Relaxed point defects in PbZn31Te32 (Pm)

Each is one defect in a periodic cell, named by the atoms that it adds and removes. Nearby atoms may have rearranged, and its site needn't be the most stable one. Unless it was free, the lattice is the bulk crystal's, which may come from another functional.

Te in place of one Pb atom (PbTe65Zn62, charge +2), loosely relaxed in r2SCAN+rVV10:
128
Lattice="8.6199 -8.6447 -0.1001 8.6199 8.6447 -0.1001 -0.0278 0 24.4811" pbc="T T T"
Zn 4.309 -4.294 -0.051
Zn 4.309 4.292 -0.052
Zn 8.637 -4.393 -0.038
Zn 8.637 4.392 -0.039
Pb 16.85 0 0.086
Te 10.801 -4.334 1.426
Te 10.985 -0.001 1.439
Te 10.801 4.331 1.427
Te 6.454 -4.349 1.473
Te 6.454 4.349 1.472
Te 2.268 -0.001 1.59
Te 14.126 -0.001 1.698
Te 6.13 -0.001 1.837
Zn 10.737 -6.465 2.998
Zn 10.733 -2.205 2.99
Zn 14.882 -2.231 3.023
Zn 10.733 2.204 2.991
Zn 14.883 2.229 3.022
Zn 10.735 6.464 2.998
Zn 6.378 -2.299 3.153
Zn 6.378 2.298 3.151
Te 8.529 -6.514 4.462
Te 8.59 -2.162 4.522
Te 8.589 2.161 4.522
Te 8.528 6.512 4.463
Te 12.801 -2.227 4.609
Te 12.802 2.225 4.609
Te 4.226 -2.196 4.654
Te 4.228 2.193 4.655
Zn 17.168 -0.001 5.944
Zn 8.543 -4.349 6.027
Zn 12.856 -0.001 6.049
Zn 8.544 4.347 6.028
Zn 12.809 -4.352 6.143
Zn 4.251 -0.002 6.137
Zn 8.558 -0.001 6.067
Zn 12.81 4.35 6.144
Te 15.042 -0.001 7.496
Te 6.424 -4.321 7.603
Te 10.651 -4.348 7.599
Te 2.088 0 7.644
Te 6.424 -0.001 7.602
Te 10.709 -0.001 7.57
Te 6.424 4.318 7.603
Te 10.651 4.346 7.601
Zn 15.03 -2.162 9.018
Zn 15.031 2.16 9.018
Zn 10.697 -6.51 9.101
Zn 6.421 -2.161 9.125
Zn 10.691 -2.164 9.086
Zn 6.42 2.159 9.125
Zn 10.691 2.161 9.086
Zn 10.696 6.51 9.101
Te 8.563 -6.492 10.633
Te 8.57 -2.16 10.637
Te 12.88 -2.17 10.552
Te 8.569 2.159 10.637
Te 12.88 2.167 10.552
Te 8.562 6.489 10.632
Te 4.268 -2.161 10.656
Te 4.268 2.159 10.657
Zn 17.193 -0.002 12.042
Zn 8.579 -4.328 12.139
Zn 12.886 -4.326 12.079
Zn 8.577 -0.001 12.142
Zn 12.889 -0.002 12.058
Zn 8.58 4.326 12.14
Zn 12.886 4.324 12.079
Zn 4.273 -0.002 12.17
Te 10.753 -4.328 13.639
Te 10.757 -0.001 13.623
Te 15.05 -0.001 13.575
Te 10.753 4.324 13.64
Te 6.439 -4.323 13.684
Te 2.134 -0.002 13.722
Te 6.438 -0.001 13.68
Te 6.439 4.319 13.684
Zn 10.762 -2.157 15.134
Zn 15.062 -2.158 15.076
Zn 10.762 2.154 15.134
Zn 15.062 2.155 15.077
Zn 2.145 -2.153 15.237
Zn 6.457 -2.158 15.18
Zn 2.146 2.149 15.237
Zn 6.456 2.156 15.181
Te 12.932 -2.159 16.642
Te 12.932 2.155 16.643
Te 8.618 -6.498 16.684
Te 8.624 -2.155 16.697
Te 4.321 -2.139 16.738
Te 4.321 2.137 16.739
Te 8.624 2.152 16.697
Te 8.618 6.495 16.684
Zn 12.955 -0.002 18.139
Zn 4.323 -4.309 18.198
Zn 8.621 -4.333 18.158
Zn 8.613 -0.001 18.203
Zn 4.324 4.307 18.198
Zn 8.62 4.33 18.158
Zn 0.014 -0.002 18.296
Zn 4.344 -0.001 18.268
Te 10.803 -4.375 19.67
Te 6.479 -4.32 19.716
Te 10.805 -0.001 19.701
Te 15.119 0 19.669
Te 6.479 4.318 19.717
Te 10.803 4.374 19.67
Te 2.187 -0.001 19.824
Te 6.506 -0.002 19.816
Zn 10.93 -2.205 21.098
Zn 10.931 2.204 21.098
Zn 6.514 -6.46 21.215
Zn 6.513 6.459 21.215
Zn 6.49 -2.199 21.254
Zn 2.27 -2.148 21.324
Zn 2.272 2.147 21.323
Zn 6.492 2.196 21.255
Te 8.675 -6.4 22.731
Te 8.742 -2.426 22.655
Te 13 -2.255 22.699
Te 13.001 2.253 22.7
Te 8.744 2.424 22.655
Te 8.674 6.4 22.731
Te 4.392 -2.156 22.895
Te 4.393 2.153 22.894
Zn 12.775 -0.002 23.905
Te 8.132 0 24.212
Zn 4.283 -0.001 24.398

Zn in place of one Te atom (Pb2Te63Zn63, charge +2), relaxed in r2SCAN+rVV10:
128
Lattice="8.6199 -8.6447 -0.1001 8.6199 8.6447 -0.1001 -0.0278 0 24.4811" pbc="T T T"
Zn 12.922 -4.318 -0.151
Pb 8.365 -0.003 0.145
Pb 0.663 -0.004 0.36
Te 10.763 -4.404 1.401
Te 6.471 -4.326 1.427
Te 15.136 -0.001 1.372
Te 6.471 4.323 1.427
Te 10.764 4.396 1.397
Te 11.054 -0.002 1.469
Te 5.558 -0.002 1.865
Zn 2.976 -0.002 2.709
Zn 10.765 -2.203 2.938
Zn 15.009 -2.177 2.891
Zn 10.763 2.199 2.939
Zn 15.009 2.176 2.893
Zn 6.329 -2.281 3.066
Zn 6.327 2.279 3.067
Zn 10.665 -6.358 3.169
Zn 10.666 6.334 3.176
Te 8.569 -2.131 4.432
Te 8.568 2.13 4.432
Te 12.892 -2.179 4.472
Te 12.891 2.179 4.471
Te 8.502 -6.471 4.564
Te 8.501 6.472 4.563
Te 4.251 -2.249 4.718
Te 4.251 2.251 4.719
Zn 8.536 -4.255 6.031
Zn 8.57 0 6.023
Zn 12.866 0 5.977
Zn 17.171 0.001 5.991
Zn 8.535 4.255 6.03
Zn 12.835 -4.217 6.136
Zn 12.834 4.217 6.136
Zn 4.254 0.002 6.155
Te 10.724 0 7.521
Te 15.016 -0.001 7.493
Te 6.426 -4.313 7.614
Te 10.663 -4.289 7.574
Te 6.441 0 7.587
Te 6.426 4.314 7.614
Te 10.663 4.289 7.574
Te 2.099 0 7.657
Zn 15.021 -2.156 9.023
Zn 15.022 2.155 9.022
Zn 10.696 -6.474 9.074
Zn 6.394 -2.148 9.13
Zn 10.692 -2.132 9.091
Zn 6.395 2.148 9.13
Zn 10.693 2.131 9.091
Zn 10.696 6.473 9.074
Te 8.563 -6.487 10.616
Te 8.555 -2.153 10.623
Te 12.874 -2.164 10.556
Te 8.556 2.152 10.623
Te 12.875 2.162 10.555
Te 8.562 6.485 10.616
Te 4.248 -2.167 10.654
Te 4.248 2.165 10.654
Zn 17.185 -0.001 12.034
Zn 8.564 -4.322 12.131
Zn 12.87 -4.321 12.083
Zn 8.558 -0.001 12.14
Zn 12.877 -0.001 12.071
Zn 8.563 4.32 12.132
Zn 12.87 4.319 12.082
Zn 4.244 -0.001 12.165
Te 10.73 -4.326 13.625
Te 10.736 -0.002 13.615
Te 15.042 -0.001 13.565
Te 10.73 4.321 13.625
Te 6.422 -4.323 13.671
Te 2.115 -0.002 13.72
Te 6.411 -0.001 13.663
Te 6.422 4.319 13.672
Zn 10.731 -6.49 15.128
Zn 10.729 -2.158 15.124
Zn 15.039 -2.16 15.069
Zn 10.729 2.153 15.124
Zn 15.038 2.157 15.069
Zn 10.732 6.485 15.129
Zn 6.418 -2.157 15.168
Zn 6.418 2.153 15.17
Te 12.899 -2.158 16.622
Te 12.899 2.151 16.623
Te 8.586 -6.493 16.68
Te 4.283 -2.155 16.729
Te 8.585 -2.156 16.68
Te 4.282 2.147 16.729
Te 8.585 2.152 16.681
Te 8.587 6.489 16.679
Zn 12.897 -0.004 18.128
Zn 17.19 -0.002 18.091
Zn 4.292 -4.326 18.202
Zn 8.594 -4.324 18.161
Zn 4.277 -0.005 18.242
Zn 8.579 -0.002 18.193
Zn 4.291 4.318 18.202
Zn 8.594 4.32 18.161
Te 6.45 -4.355 19.726
Te 10.774 -4.32 19.661
Te 10.76 -0.002 19.702
Te 15.05 -0.004 19.667
Te 6.449 4.347 19.723
Te 10.774 4.317 19.661
Te 2.127 -0.001 19.806
Te 6.442 -0.003 19.773
Zn 10.713 -6.462 21.158
Zn 6.46 -2.203 21.209
Zn 10.811 -2.175 21.168
Zn 15.022 -2.164 21.16
Zn 6.46 2.197 21.209
Zn 10.809 2.171 21.167
Zn 15.022 2.153 21.16
Zn 10.714 6.461 21.157
Te 8.644 -2.271 22.701
Te 8.643 2.265 22.702
Te 8.596 -6.45 22.756
Te 4.285 -2.245 22.784
Te 12.915 -2.189 22.766
Te 4.286 2.242 22.785
Te 12.914 2.184 22.764
Te 8.596 6.445 22.755
Zn 4.624 -0.001 23.945
Zn 13.023 -0.002 24.208
Zn 8.595 -4.341 24.322
Zn 8.592 4.336 24.321
Zn 12.898 4.313 24.327

Zn in place of one Te atom (Pb2Te63Zn63, charge -2), loosely relaxed in r2SCAN+rVV10:
128
Lattice="8.6199 -8.6447 -0.1001 8.6199 8.6447 -0.1001 -0.0278 0 24.4811" pbc="T T T"
Pb 1.089 0.004 0.992
Te 6.458 -4.323 1.443
Te 10.75 -4.314 1.387
Te 10.784 0 1.447
Te 14.943 -0.005 1.38
Te 6.458 4.314 1.443
Te 10.747 4.308 1.384
Te 5.863 -0.006 1.863
Zn 3.314 -0.009 2.333
Zn 10.628 6.616 2.765
Zn 10.712 -2.186 2.919
Zn 14.959 -2.133 2.872
Zn 2.024 2.02 2.873
Zn 14.965 2.124 2.873
Zn 10.712 2.184 2.921
Zn 6.306 -2.268 3.126
Zn 6.308 2.258 3.125
Te 8.538 -6.469 4.487
Te 8.56 -2.173 4.502
Te 12.841 -2.193 4.494
Te 8.561 2.167 4.504
Te 12.844 2.187 4.492
Te 8.533 6.465 4.486
Te 4.161 -2.272 4.665
Te 4.168 2.267 4.67
Zn 12.85 -0.003 5.943
Zn 17.163 -0.003 5.864
Zn 8.527 -4.345 6.012
Zn 4.241 -0.005 6.014
Zn 8.539 -0.006 5.999
Zn 8.527 4.342 6.01
Zn 12.818 -4.282 6.089
Zn 12.816 4.277 6.084
Te 10.707 -0.003 7.529
Te 15.023 -0.004 7.47
Te 6.408 -4.33 7.626
Te 10.658 -4.309 7.592
Te 2.087 -0.002 7.608
Te 6.398 -0.002 7.569
Te 6.411 4.327 7.627
Te 10.658 4.306 7.591
Zn 10.696 -6.507 9.036
Zn 15.026 -2.146 9.004
Zn 15.025 2.14 9
Zn 10.696 6.505 9.037
Zn 6.391 -2.147 9.096
Zn 10.694 -2.142 9.065
Zn 6.39 2.143 9.094
Zn 10.692 2.138 9.062
Te 8.569 -6.499 10.617
Te 8.554 -2.153 10.621
Te 12.877 -2.164 10.56
Te 8.553 2.148 10.619
Te 12.876 2.154 10.557
Te 8.57 6.492 10.618
Te 4.249 -2.163 10.654
Te 4.248 2.153 10.654
Zn 17.194 -0.003 12.033
Zn 8.578 -4.328 12.118
Zn 12.888 -4.33 12.071
Zn 8.568 -0.002 12.134
Zn 12.888 -0.005 12.071
Zn 8.577 4.321 12.119
Zn 12.887 4.318 12.07
Zn 4.265 -0.006 12.165
Te 10.745 -4.327 13.624
Te 10.744 -0.002 13.619
Te 15.054 -0.001 13.576
Te 10.744 4.32 13.625
Te 6.439 -4.325 13.676
Te 2.128 -0.002 13.721
Te 6.43 -0.001 13.674
Te 6.439 4.32 13.677
Zn 10.746 -6.492 15.145
Zn 10.743 -2.159 15.14
Zn 15.065 -2.159 15.098
Zn 10.742 2.154 15.141
Zn 15.064 2.156 15.099
Zn 10.746 6.486 15.143
Zn 6.442 -2.157 15.194
Zn 6.442 2.154 15.197
Te 12.915 -2.15 16.623
Te 12.914 2.15 16.625
Te 8.611 -6.502 16.697
Te 8.607 -2.164 16.694
Te 4.302 -2.138 16.728
Te 4.302 2.139 16.73
Te 8.608 2.158 16.696
Te 8.611 6.499 16.694
Zn 4.312 -4.314 18.22
Zn 8.619 -4.334 18.216
Zn 8.596 -0.004 18.23
Zn 12.926 -0.001 18.174
Zn 4.312 4.317 18.22
Zn 8.618 4.331 18.214
Zn 4.278 -0.001 18.307
Zn -0.001 -0.002 18.37
Te 6.452 -4.366 19.714
Te 10.813 -4.35 19.654
Te 10.781 -0.001 19.712
Te 15.072 0 19.684
Te 6.452 4.37 19.713
Te 10.812 4.351 19.652
Te 6.464 0.001 19.784
Te 2.158 0 19.867
Zn 6.442 -2.227 21.249
Zn 10.871 -2.207 21.179
Zn 6.439 2.231 21.246
Zn 10.872 2.208 21.175
Zn 6.505 -6.477 21.338
Zn 10.74 -6.432 21.299
Zn 10.739 6.432 21.298
Zn 6.51 6.477 21.34
Te 8.676 -2.389 22.613
Te 8.677 2.404 22.602
Te 8.622 -6.585 22.824
Te 4.343 -2.171 22.837
Te 12.947 -2.168 22.767
Te 4.344 2.168 22.837
Te 12.944 2.164 22.769
Te 8.626 6.592 22.824
Zn 8.587 -4.439 24.299
Zn 12.875 -4.344 24.304
Zn 3.594 -0.004 24.276
Pb 8.204 0.012 24.346
Zn 12.861 -0.004 24.315
Zn 12.875 4.343 24.304
Zn 8.585 4.445 24.296

Zn in place of one Te atom (Pb2Te63Zn63, charge -4), loosely relaxed in r2SCAN+rVV10:
128
Lattice="8.6199 -8.6447 -0.1001 8.6199 8.6447 -0.1001 -0.0278 0 24.4811" pbc="T T T"
Zn 12.864 -0.001 -0.149
Zn 8.754 4.377 -0.051
Zn 8.756 -4.383 -0.05
Zn 4.316 -4.275 -0.043
Zn 4.317 4.277 -0.039
Zn 3.467 0.028 0.103
Zn 1.336 -0.031 1.104
Te 10.576 -0.007 1.348
Te 10.857 -4.445 1.488
Te 6.519 -4.315 1.471
Te 6.52 4.303 1.473
Te 10.855 4.433 1.487
Te 5.67 -0.004 1.882
Te 14.369 -0.01 1.992
Zn 2.192 1.504 2.724
Zn 10.732 -2.204 2.828
Zn 2.159 -1.537 2.759
Zn 10.738 2.19 2.826
Zn 6.327 -2.189 3.123
Zn 6.325 2.181 3.126
Zn 6.414 -6.366 3.17
Zn 6.406 6.346 3.174
Te 8.64 -6.475 4.519
Te 8.584 -2.185 4.499
Te 8.587 2.17 4.499
Te 8.625 6.458 4.535
Te 12.786 -2.27 4.571
Te 4.153 -2.224 4.646
Te 4.153 2.209 4.646
Te 12.793 2.257 4.57
Zn 12.862 -0.006 5.911
Zn 17.137 -0.002 5.871
Zn 8.488 -4.362 6.009
Zn 4.278 -0.007 6.017
Zn 8.561 -0.008 5.969
Zn 8.487 4.34 6.018
Zn 12.742 -4.381 6.095
Zn 12.744 4.364 6.098
Te 10.724 -0.007 7.542
Te 15.016 -0.008 7.494
Te 6.369 -4.316 7.637
Te 10.614 -4.332 7.634
Te 2.104 -0.007 7.63
Te 6.431 -0.009 7.591
Te 6.365 4.302 7.635
Te 10.616 4.318 7.637
Zn 10.696 -6.525 9.05
Zn 15.028 -2.169 8.986
Zn 15.024 2.152 8.987
Zn 6.405 -2.156 9.101
Zn 10.703 -2.149 9.058
Zn 6.401 2.14 9.096
Zn 10.7 2.136 9.06
Zn 10.696 6.513 9.051
Te 8.568 -6.499 10.63
Te 8.571 -2.162 10.635
Te 12.886 -2.172 10.57
Te 8.566 2.149 10.634
Te 12.884 2.154 10.571
Te 8.569 6.486 10.632
Te 4.257 -2.164 10.673
Te 4.256 2.148 10.672
Zn 17.202 -0.006 12.023
Zn 8.597 -4.334 12.123
Zn 8.581 -0.006 12.125
Zn 12.901 -0.01 12.062
Zn 8.597 4.318 12.123
Zn 12.903 4.317 12.075
Zn 4.278 -0.008 12.168
Zn 4.282 4.309 12.175
Te 10.768 -4.331 13.643
Te 10.76 -0.004 13.615
Te 15.074 -0.005 13.573
Te 10.768 4.317 13.644
Te 6.463 -4.329 13.692
Te 2.139 -0.002 13.716
Te 6.455 -0.005 13.677
Te 6.462 4.316 13.692
Zn 10.778 -2.15 15.147
Zn 6.491 -6.503 15.205
Zn 6.491 -2.154 15.204
Zn 2.16 -2.146 15.247
Zn 6.49 2.144 15.206
Zn 10.781 2.14 15.152
Zn 6.492 6.493 15.202
Zn 2.162 2.139 15.252
Te 12.963 -2.128 16.617
Te 12.964 2.123 16.622
Te 8.659 -6.506 16.71
Te 8.659 -2.156 16.712
Te 4.344 -2.126 16.72
Te 4.345 2.121 16.722
Te 8.659 2.148 16.715
Te 8.659 6.499 16.708
Zn 4.365 -4.321 18.173
Zn 8.684 -4.334 18.23
Zn 13 -0.004 18.219
Zn 4.365 4.319 18.173
Zn 8.683 4.329 18.23
Zn 4.382 -0.002 18.33
Zn 8.664 -0.005 18.285
Zn 0.055 -0.004 18.397
Te 10.903 -4.325 19.634
Te 10.902 4.327 19.635
Te 6.493 -4.341 19.66
Te 10.86 -0.001 19.749
Te 15.15 0 19.727
Te 6.494 4.338 19.662
Te 6.546 -0.004 19.831
Te 2.247 -0.004 19.854
Zn 10.953 -2.216 21.235
Zn 10.955 2.216 21.232
Zn 6.564 -6.418 21.317
Zn 6.524 -2.274 21.302
Zn 6.534 2.266 21.295
Zn 6.562 6.416 21.317
Zn 2.391 -2.219 21.363
Zn 2.393 2.216 21.354
Te 8.789 -6.309 22.623
Te 8.769 -2.402 22.643
Te 8.774 2.402 22.638
Te 8.783 6.308 22.627
Te 13.038 -2.18 22.804
Te 13.038 2.179 22.803
Te 4.475 -2.109 22.913
Te 4.48 2.121 22.901
Pb 16.288 0.006 24.097
Pb 7.916 0.003 24.302

Zn in place of one Te atom (Pb2Te63Zn63, charge +1, atomic moments summing to 0.5 μB), relaxed in r2SCAN+rVV10:
128
Lattice="8.6199 -8.6447 -0.1001 8.6199 8.6447 -0.1001 -0.0278 0 24.4811" pbc="T T T"
Zn 12.917 -4.299 -0.13
Zn 12.917 4.296 -0.132
Pb 8.345 -0.003 0.169
Pb 0.683 -0.002 0.502
Te 6.471 -4.324 1.437
Te 10.756 -4.317 1.395
Te 15.117 -0.001 1.413
Te 6.471 4.322 1.438
Te 10.757 4.316 1.395
Te 11.048 0 1.468
Te 5.516 -0.001 1.877
Zn 2.869 -0.001 2.486
Zn 15.009 -2.185 2.929
Zn 15.009 2.185 2.929
Zn 10.666 -6.43 2.98
Zn 10.751 -2.177 2.951
Zn 10.751 2.177 2.951
Zn 10.667 6.427 2.983
Zn 6.281 -2.284 3.096
Zn 6.279 2.283 3.096
Te 8.548 -2.129 4.438
Te 8.547 2.128 4.438
Te 8.54 -6.456 4.533
Te 12.881 -2.182 4.491
Te 12.88 2.181 4.491
Te 8.539 6.454 4.533
Te 4.2 -2.269 4.707
Te 4.197 2.268 4.707
Zn 17.175 -0.001 5.93
Zn 8.532 -4.274 6.021
Zn 8.553 -0.001 6.024
Zn 12.872 0 5.98
Zn 8.532 4.272 6.022
Zn 12.842 -4.247 6.127
Zn 4.239 -0.001 6.095
Zn 12.843 4.246 6.128
Te 10.719 0 7.521
Te 15.034 -0.001 7.482
Te 6.43 -4.324 7.623
Te 10.664 -4.29 7.575
Te 2.093 -0.002 7.639
Te 6.416 -0.001 7.577
Te 6.429 4.322 7.623
Te 10.664 4.289 7.575
Zn 15.033 -2.15 9.017
Zn 15.034 2.148 9.018
Zn 10.7 -6.484 9.058
Zn 6.396 -2.15 9.116
Zn 10.692 -2.134 9.082
Zn 6.396 2.149 9.116
Zn 10.692 2.134 9.082
Zn 10.7 6.48 9.059
Te 8.572 -6.489 10.621
Te 8.556 -2.151 10.624
Te 12.878 -2.16 10.553
Te 8.556 2.15 10.623
Te 12.878 2.158 10.553
Te 8.571 6.487 10.621
Te 4.25 -2.168 10.652
Te 4.25 2.165 10.653
Zn 17.19 -0.001 12.035
Zn 8.569 -4.321 12.128
Zn 12.874 -4.319 12.075
Zn 8.559 -0.001 12.14
Zn 12.879 -0.001 12.069
Zn 8.569 4.319 12.127
Zn 12.874 4.316 12.075
Zn 4.241 -0.002 12.157
Te 10.736 -4.323 13.628
Te 10.738 -0.002 13.62
Te 15.044 -0.001 13.569
Te 10.736 4.318 13.628
Te 6.426 -4.323 13.673
Te 2.119 -0.004 13.727
Te 6.409 -0.001 13.665
Te 6.426 4.319 13.673
Zn 10.736 -6.488 15.133
Zn 10.735 -2.157 15.133
Zn 15.045 -2.161 15.072
Zn 10.734 2.152 15.132
Zn 15.045 2.157 15.074
Zn 10.737 6.482 15.135
Zn 6.421 -2.157 15.172
Zn 6.421 2.153 15.173
Te 12.907 -2.156 16.629
Te 12.905 2.148 16.628
Te 8.593 -6.494 16.685
Te 4.287 -2.157 16.736
Te 8.589 -2.155 16.685
Te 4.286 2.149 16.735
Te 8.589 2.15 16.686
Te 8.593 6.488 16.685
Zn 12.912 -0.004 18.145
Zn 17.202 -0.004 18.105
Zn 12.912 4.315 18.113
Zn 8.598 -4.324 18.17
Zn 8.586 -0.002 18.206
Zn 4.293 4.321 18.212
Zn 8.598 4.318 18.171
Zn 4.272 -0.004 18.252
Te 6.452 -4.356 19.727
Te 10.777 -4.319 19.67
Te 10.769 -0.003 19.709
Te 15.066 -0.004 19.676
Te 6.452 4.35 19.726
Te 10.776 4.315 19.672
Te 2.133 -0.003 19.822
Te 6.441 -0.002 19.772
Zn 10.709 -6.459 21.184
Zn 6.459 -2.204 21.215
Zn 10.817 -2.174 21.188
Zn 6.459 2.199 21.217
Zn 10.818 2.168 21.189
Zn 15.059 2.156 21.178
Zn 10.709 6.456 21.187
Zn 6.439 6.481 21.279
Te 8.638 -2.256 22.701
Te 8.638 2.251 22.703
Te 8.607 -6.462 22.782
Te 4.291 -2.255 22.795
Te 12.934 -2.184 22.761
Te 12.936 2.178 22.761
Te 4.289 2.252 22.795
Te 8.606 6.456 22.782
Zn 4.625 -0.001 23.947
Zn 13.03 -0.003 24.219
Zn 8.598 -4.335 24.318
Zn 8.598 4.33 24.32

Zn in place of one Te atom (Pb2Te63Zn63, charge -1, atomic moments summing to 0.5 μB), loosely relaxed in r2SCAN+rVV10:
128
Lattice="8.6199 -8.6447 -0.1001 8.6199 8.6447 -0.1001 -0.0278 0 24.4811" pbc="T T T"
Pb 8.34 0.006 0.017
Pb 1.075 0.003 0.869
Te 6.455 -4.331 1.436
Te 10.736 -4.277 1.379
Te 15.118 -0.002 1.389
Te 6.455 4.328 1.435
Te 10.735 4.276 1.379
Te 10.98 -0.001 1.455
Te 5.744 -0.002 1.826
Zn 3.195 -0.002 2.475
Zn 10.626 6.553 2.75
Zn 10.628 -6.555 2.751
Zn 10.743 -2.17 2.936
Zn 15 -2.144 2.894
Zn 15 2.139 2.893
Zn 10.742 2.169 2.936
Zn 6.281 -2.286 3.104
Zn 6.282 2.282 3.103
Te 8.56 -6.455 4.486
Te 12.875 -2.182 4.492
Te 8.552 -2.147 4.459
Te 8.553 2.142 4.462
Te 12.875 2.181 4.491
Te 8.561 6.453 4.486
Te 4.159 -2.28 4.662
Te 4.16 2.277 4.662
Zn 17.17 -0.001 5.86
Zn 8.539 -4.31 5.998
Zn 4.237 -0.002 6.023
Zn 8.539 -0.004 6.003
Zn 12.87 -0.001 5.967
Zn 8.538 4.307 5.998
Zn 12.844 -4.268 6.099
Zn 12.845 4.265 6.099
Te 10.71 -0.001 7.519
Te 15.044 -0.002 7.47
Te 6.432 -4.326 7.622
Te 10.667 -4.298 7.577
Te 2.087 -0.003 7.606
Te 6.398 -0.002 7.565
Te 6.432 4.323 7.622
Te 10.668 4.296 7.576
Zn 10.694 -6.501 9.035
Zn 15.035 -2.147 9.007
Zn 15.036 2.145 9.006
Zn 10.695 6.497 9.037
Zn 6.394 -2.147 9.104
Zn 10.692 -2.138 9.066
Zn 6.393 2.144 9.102
Zn 10.692 2.136 9.065
Te 8.574 -6.495 10.62
Te 8.556 -2.15 10.622
Te 12.879 -2.16 10.552
Te 8.555 2.147 10.62
Te 4.244 2.16 10.65
Te 12.879 2.154 10.551
Te 8.574 6.489 10.62
Te 4.246 -2.167 10.65
Zn 17.193 -0.003 12.035
Zn 8.573 -4.324 12.123
Zn 12.88 -4.323 12.07
Zn 8.563 -0.001 12.14
Zn 12.884 -0.003 12.07
Zn 8.573 4.318 12.123
Zn 12.88 4.315 12.07
Zn 4.242 -0.004 12.157
Te 10.74 -4.324 13.627
Te 10.741 -0.003 13.622
Te 15.049 -0.002 13.575
Te 10.74 4.318 13.628
Te 6.431 -4.324 13.675
Te 2.119 -0.005 13.731
Te 6.413 -0.001 13.664
Te 6.431 4.319 13.675
Zn 10.733 -6.489 15.146
Zn 10.736 -2.158 15.142
Zn 15.055 -2.161 15.09
Zn 10.736 2.152 15.143
Zn 15.056 2.156 15.092
Zn 10.733 6.48 15.148
Zn 6.428 -2.154 15.183
Zn 6.428 2.15 15.186
Te 12.909 -2.156 16.627
Te 12.909 2.15 16.628
Te 8.597 -6.493 16.702
Te 8.592 -2.159 16.692
Te 4.29 -2.146 16.73
Te 4.289 2.141 16.732
Te 8.592 2.154 16.694
Te 8.594 6.488 16.701
Zn 4.295 -4.319 18.218
Zn 8.59 -4.321 18.215
Zn 8.586 -0.004 18.224
Zn 12.928 -0.003 18.164
Zn 4.292 4.314 18.218
Zn 8.59 4.317 18.215
Zn 8.596 8.641 18.25
Zn 4.261 -0.004 18.286
Te 6.432 -4.341 19.738
Te 10.788 -4.335 19.667
Te 10.776 -0.001 19.704
Te 15.067 -0.003 19.688
Te 6.431 4.338 19.736
Te 10.789 4.336 19.664
Te 6.441 -0.002 19.777
Te 2.141 -0.001 19.854
Zn 10.846 -2.186 21.184
Zn 10.85 2.187 21.181
Zn 6.492 -6.47 21.317
Zn 10.699 -6.442 21.266
Zn 6.417 -2.19 21.264
Zn 6.417 2.188 21.262
Zn 10.698 6.441 21.266
Zn 6.491 6.465 21.317
Te 8.65 -2.318 22.647
Te 8.652 2.324 22.642
Te 8.606 -6.553 22.822
Te 12.946 -2.17 22.76
Te 12.947 2.167 22.76
Te 8.605 6.556 22.823
Te 4.284 -2.195 22.852
Te 4.284 2.191 22.853
Zn 8.579 -4.397 24.287
Zn 12.865 -4.313 24.325
Zn 3.881 -0.004 24.286
Zn 13.024 -0.002 24.27
Zn 12.866 4.309 24.325
Zn 8.58 4.4 24.286
